Relaxed structures from a DFT study of one Sc atom on free-standing monolayer GaS with one S vacancy in the upper face

They can include metastable forms and reference structures, such as a clean host or a free molecule. Learned potentials proposed many of the starting structures, and made any amorphous part.

A slab (Ga32S31), relaxed in r2SCAN+rVV10:
63
Lattice="14.3082 0 0 -7.1541 12.3913 0 0 0 19" pbc="T T F"
S 1.738 3.149 7.114
S -5.274 9.205 7.108
S 5.297 9.312 7.113
S -3.454 12.356 7.108
S 7.166 0.002 7.16
S 5.322 3.11 7.237
S 8.876 3.137 7.198
S -3.572 6.185 7.16
S -0.028 6.18 7.204
S 3.542 6.216 7.238
S 7.122 6.228 7.237
S -1.75 9.272 7.242
S 1.789 9.326 7.204
S -7.055 12.334 7.376
S 10.827 0.177 7.702
S 12.414 2.927 7.703
Ga 1.957 1.076 8.075
Ga 7.201 10.159 8.075
Ga -3.555 10.314 8.232
Ga 5.417 1.025 8.271
Ga 8.831 1.103 8.339
Ga -0.036 4.126 8.32
Ga 3.509 4.138 8.276
Ga 7.116 4.153 8.3
Ga 10.615 4.193 8.339
Ga -1.806 7.189 8.294
Ga 8.976 7.188 8.27
Ga 1.74 7.257 8.289
Ga 5.326 7.284 8.276
Ga 0.026 10.361 8.294
Ga 3.563 10.36 8.319
Ga 12.083 1.285 9.62
Ga 14.108 0.117 9.767
Ga 1.967 1.091 10.588
Ga 7.194 10.144 10.588
Ga 5.382 1.033 10.721
Ga -0.05 4.129 10.727
Ga 3.498 4.125 10.721
Ga 7.103 4.16 10.741
Ga -1.816 7.199 10.741
Ga 8.951 7.214 10.721
Ga 1.733 7.261 10.736
Ga 5.331 7.3 10.721
Ga -3.58 10.328 10.669
Ga 0.012 10.366 10.741
Ga 3.554 10.371 10.727
Ga 8.794 1.112 10.767
Ga 10.589 4.221 10.767
S 10.766 0.161 11.463
S 12.398 2.988 11.463
S 1.717 3.022 11.817
S 5.297 3.106 11.78
S -0.029 6.189 11.835
S 3.544 6.216 11.771
S 7.114 6.251 11.78
S -5.367 9.318 11.772
S -1.803 9.303 11.751
S 1.78 9.322 11.835
S 5.396 9.394 11.817
S -3.599 12.381 11.772
S 8.84 3.158 11.892
S -3.607 6.252 11.89
S -0.063 12.39 11.89
